Relaxed surfaces of LaAg (Pm-3m)

Miller indices refer to the conventional cell with roughly a = 3.8 Å. A slab's termination, or an adsorbate's site, needn't be the most stable one. Unless it was free, the lattice is the bulk crystal's, which may come from another functional.

A (110) slab with O added as an adsorbate (Ag6La6O), relaxed in RPBE with the first 8 atoms held:
13
Lattice="3.8829 5.4912 0 -3.8829 5.4912 0 0 0 21.1312" pbc="T T F"
La 0 0 6.597
La 0 5.491 6.597
Ag -1.941 2.746 6.75
Ag 1.941 2.746 6.75
La 0 2.746 9.316
Ag -1.941 5.491 9.316
Ag 1.941 5.491 9.316
La 0 8.237 9.316
Ag 1.933 2.899 11.792
Ag 1.931 8.072 11.798
La -3.781 5.487 12.33
La -0.119 5.486 12.333
O -1.951 5.493 13.412
